Relaxed structures from a DFT study of Ta(NH3)Br4 adsorbed on N-terminated ε-TaN(10-11)

They can include metastable forms and reference structures, such as a clean host or a free molecule. Learned potentials proposed many of the starting structures, and made any amorphous part.

A slab (Br4H3N49Ta49), relaxed in rev-vdW-DF2 with the first 56 atoms held:
105
Lattice="10.7408 0 0 0 10.4199 0 0 0 27.5" pbc="T T F"
N 3.712 1.023 6
N 9.083 3.628 6
N 3.712 6.233 6
N 9.083 8.838 6
Ta 5.541 0 6.553
Ta 0.17 2.605 6.553
Ta 5.541 5.21 6.553
Ta 0.17 7.815 6.553
Ta 2.224 0 6.961
N 7.594 0.559 6.961
Ta 7.594 2.605 6.961
N 2.224 3.164 6.961
Ta 2.224 5.21 6.961
N 7.594 5.769 6.961
Ta 7.594 7.815 6.961
N 2.224 8.374 6.961
Ta 9.648 0 7.369
Ta 4.277 2.605 7.369
Ta 9.648 5.21 7.369
Ta 4.277 7.815 7.369
N 0.735 1.023 7.922
N 6.106 3.628 7.922
N 0.735 6.233 7.922
N 6.106 8.838 7.922
N 5.292 1.023 8.447
N 10.662 3.628 8.447
N 5.292 6.233 8.447
N 10.662 8.838 8.447
Ta 7.12 0 9
Ta 1.75 2.605 9
Ta 7.12 5.21 9
Ta 1.75 7.815 9
Ta 3.803 0 9.408
N 9.174 0.559 9.408
Ta 9.174 2.605 9.408
N 3.803 3.164 9.408
Ta 3.803 5.21 9.408
N 9.174 5.769 9.408
Ta 9.174 7.815 9.408
N 3.803 8.374 9.408
Ta 0.486 0 9.816
Ta 5.857 2.605 9.816
Ta 0.486 5.21 9.816
Ta 5.857 7.815 9.816
N 2.315 1.023 10.369
N 7.685 3.628 10.369
N 2.315 6.233 10.369
N 7.685 8.838 10.369
N 6.872 1.023 10.894
N 1.501 3.628 10.894
N 6.872 6.233 10.894
N 1.501 8.838 10.894
Ta 8.7 0 11.447
Ta 3.33 2.605 11.447
Ta 8.7 5.21 11.447
Ta 3.33 7.815 11.447
N 0.017 5.765 11.841
N 0.009 0.55 11.856
Ta 0.019 2.59 11.851
N 5.377 3.165 11.855
Ta 5.385 5.207 11.86
Ta 0.008 7.811 11.85
N 5.387 8.366 11.865
Ta 5.387 10.41 11.853
Ta 7.452 2.594 12.248
Ta 2.078 5.214 12.265
Ta 7.44 7.818 12.271
Ta 2.062 10.415 12.264
N 3.902 1.026 12.803
N 9.273 3.623 12.79
N 3.893 6.24 12.812
N 9.261 8.851 12.797
N 8.445 6.206 13.344
N 3.043 8.813 13.331
N 8.42 1 13.364
N 3.046 3.604 13.383
Ta 4.988 2.635 13.935
Ta 10.367 5.203 13.895
Ta 4.974 7.822 13.948
Ta 10.339 10.411 13.933
N 6.997 3.174 14.208
Ta 1.477 7.817 14.25
Ta 6.85 0.002 14.26
N 1.619 0.563 14.326
Ta 1.467 2.576 14.262
Ta 6.878 5.179 14.254
N 1.591 5.813 14.268
N 6.971 8.429 14.277
Ta 3.716 0.023 14.592
Ta 9.074 7.806 14.649
Ta 9.04 2.647 14.681
Ta 3.647 5.22 14.654
N 0.004 3.585 15.136
N 5.353 0.979 15.181
N 10.726 8.771 15.161
N 5.36 6.223 15.277
Br 8.103 6.525 16.737
Ta 5.709 4.885 16.791
H 5.243 2.083 16.922
Br 7.991 3.071 17.108
Br 3.085 5.382 17.202
H 3.916 2.861 17.547
N 4.942 2.871 17.522
H 5.282 2.713 18.478
Br 5.995 5.495 19.244

A slab (Br4H3N49Ta49), relaxed in rev-vdW-DF2 with the first 56 atoms held:
105
Lattice="10.7408 0 0 0 10.4199 0 0 0 27.5" pbc="T T F"
N 3.712 1.023 6
N 9.083 3.628 6
N 3.712 6.233 6
N 9.083 8.838 6
Ta 5.541 0 6.553
Ta 0.17 2.605 6.553
Ta 5.541 5.21 6.553
Ta 0.17 7.815 6.553
Ta 2.224 0 6.961
N 7.594 0.559 6.961
Ta 7.594 2.605 6.961
N 2.224 3.164 6.961
Ta 2.224 5.21 6.961
N 7.594 5.769 6.961
Ta 7.594 7.815 6.961
N 2.224 8.374 6.961
Ta 9.648 0 7.369
Ta 4.277 2.605 7.369
Ta 9.648 5.21 7.369
Ta 4.277 7.815 7.369
N 0.735 1.023 7.922
N 6.106 3.628 7.922
N 0.735 6.233 7.922
N 6.106 8.838 7.922
N 5.292 1.023 8.447
N 10.662 3.628 8.447
N 5.292 6.233 8.447
N 10.662 8.838 8.447
Ta 7.12 0 9
Ta 1.75 2.605 9
Ta 7.12 5.21 9
Ta 1.75 7.815 9
Ta 3.803 0 9.408
N 9.174 0.559 9.408
Ta 9.174 2.605 9.408
N 3.803 3.164 9.408
Ta 3.803 5.21 9.408
N 9.174 5.769 9.408
Ta 9.174 7.815 9.408
N 3.803 8.374 9.408
Ta 0.486 0 9.816
Ta 5.857 2.605 9.816
Ta 0.486 5.21 9.816
Ta 5.857 7.815 9.816
N 2.315 1.023 10.369
N 7.685 3.628 10.369
N 2.315 6.233 10.369
N 7.685 8.838 10.369
N 6.872 1.023 10.894
N 1.501 3.628 10.894
N 6.872 6.233 10.894
N 1.501 8.838 10.894
Ta 8.7 0 11.447
Ta 3.33 2.605 11.447
Ta 8.7 5.21 11.447
Ta 3.33 7.815 11.447
N 0.014 0.571 11.821
Ta 0.012 2.603 11.846
N 5.39 3.154 11.857
Ta 5.392 5.197 11.851
N 0.012 5.765 11.852
Ta 0.017 7.811 11.866
N 5.383 8.377 11.861
Ta 5.392 10.414 11.855
Ta 2.069 10.413 12.248
Ta 7.45 2.603 12.288
Ta 2.075 5.212 12.257
Ta 7.441 7.809 12.269
N 3.908 1.014 12.801
N 9.266 3.619 12.821
N 3.906 6.233 12.786
N 9.26 8.846 12.797
N 3.056 3.614 13.327
N 8.381 0.976 13.363
N 8.411 6.18 13.365
N 3.038 8.808 13.357
Ta 10.326 0.041 13.87
Ta 4.997 2.599 13.941
Ta 10.376 5.199 13.909
Ta 4.969 7.836 13.924
N 1.605 0.592 14.228
Ta 1.524 2.593 14.239
N 7.003 3.201 14.317
Ta 6.843 5.201 14.267
N 1.64 5.823 14.303
Ta 1.472 7.829 14.267
N 6.987 8.37 14.288
Ta 6.924 10.371 14.461
Ta 3.669 0.06 14.642
Ta 3.72 5.253 14.59
Ta 9.068 7.833 14.637
Ta 9.12 2.551 14.696
N 0.059 3.584 15.103
N 5.303 0.997 15.163
N 5.355 6.194 15.16
N 0.009 8.902 15.227
Ta 9.666 9.937 16.679
Br 7.004 9.87 17.134
Br 9.002 2.171 17.279
Br 9.214 7.329 17.278
Br 1.436 0.095 17.382
N 9.59 10.056 19.002
H 10.11 0.449 19.347
H 10.033 9.22 19.395
H 8.629 10.102 19.358

A slab (Br4H3N49Ta49), relaxed in rev-vdW-DF2 with the first 56 atoms held:
105
Lattice="10.7408 0 0 0 10.4199 0 0 0 27.5" pbc="T T F"
N 3.712 1.023 6
N 9.083 3.628 6
N 3.712 6.233 6
N 9.083 8.838 6
Ta 5.541 0 6.553
Ta 0.17 2.605 6.553
Ta 5.541 5.21 6.553
Ta 0.17 7.815 6.553
Ta 2.224 0 6.961
N 7.594 0.559 6.961
Ta 7.594 2.605 6.961
N 2.224 3.164 6.961
Ta 2.224 5.21 6.961
N 7.594 5.769 6.961
Ta 7.594 7.815 6.961
N 2.224 8.374 6.961
Ta 9.648 0 7.369
Ta 4.277 2.605 7.369
Ta 9.648 5.21 7.369
Ta 4.277 7.815 7.369
N 0.735 1.023 7.922
N 6.106 3.628 7.922
N 0.735 6.233 7.922
N 6.106 8.838 7.922
N 5.292 1.023 8.447
N 10.662 3.628 8.447
N 5.292 6.233 8.447
N 10.662 8.838 8.447
Ta 7.12 0 9
Ta 1.75 2.605 9
Ta 7.12 5.21 9
Ta 1.75 7.815 9
Ta 3.803 0 9.408
N 9.174 0.559 9.408
Ta 9.174 2.605 9.408
N 3.803 3.164 9.408
Ta 3.803 5.21 9.408
N 9.174 5.769 9.408
Ta 9.174 7.815 9.408
N 3.803 8.374 9.408
Ta 0.486 0 9.816
Ta 5.857 2.605 9.816
Ta 0.486 5.21 9.816
Ta 5.857 7.815 9.816
N 2.315 1.023 10.369
N 7.685 3.628 10.369
N 2.315 6.233 10.369
N 7.685 8.838 10.369
N 6.872 1.023 10.894
N 1.501 3.628 10.894
N 6.872 6.233 10.894
N 1.501 8.838 10.894
Ta 8.7 0 11.447
Ta 3.33 2.605 11.447
Ta 8.7 5.21 11.447
Ta 3.33 7.815 11.447
N 0.01 0.55 11.846
N 5.394 3.18 11.825
Ta 0.02 7.798 11.844
Ta 5.389 0 11.879
Ta 0.017 2.598 11.853
Ta 5.386 5.213 11.854
N 0.018 5.759 11.862
N 5.38 8.375 11.864
Ta 2.068 0 12.264
Ta 7.445 2.596 12.254
Ta 2.075 5.215 12.271
Ta 7.433 7.814 12.268
N 3.891 1.04 12.815
N 9.274 3.634 12.789
N 3.894 6.235 12.815
N 9.271 8.822 12.782
N 3.038 3.609 13.34
N 8.404 6.204 13.322
N 8.423 0.963 13.379
N 3.045 8.814 13.364
Ta 4.963 2.644 13.867
Ta 10.345 5.203 13.939
Ta 4.982 7.816 13.94
Ta 10.34 10.394 13.891
N 6.983 3.189 14.228
N 1.583 0.576 14.271
Ta 1.514 2.575 14.292
Ta 6.889 5.196 14.296
N 1.614 5.806 14.278
Ta 1.49 7.803 14.26
N 7.012 8.41 14.327
Ta 6.842 10.409 14.333
Ta 3.664 0.031 14.641
Ta 9.065 2.63 14.633
Ta 9.101 7.806 14.582
Ta 3.712 5.187 14.671
N 5.377 6.18 15.144
N 10.735 8.784 15.148
N 10.738 3.535 15.155
N 5.368 1.094 15.361
Br 8.532 0.793 16.521
Ta 4.387 2.276 16.62
Br 2.793 4.472 17.057
Br 2.971 0.155 17.228
Br 6.442 3.664 17.311
N 4.177 2.445 18.964
H 3.215 2.354 19.308
H 4.556 3.346 19.277
H 4.733 1.708 19.41
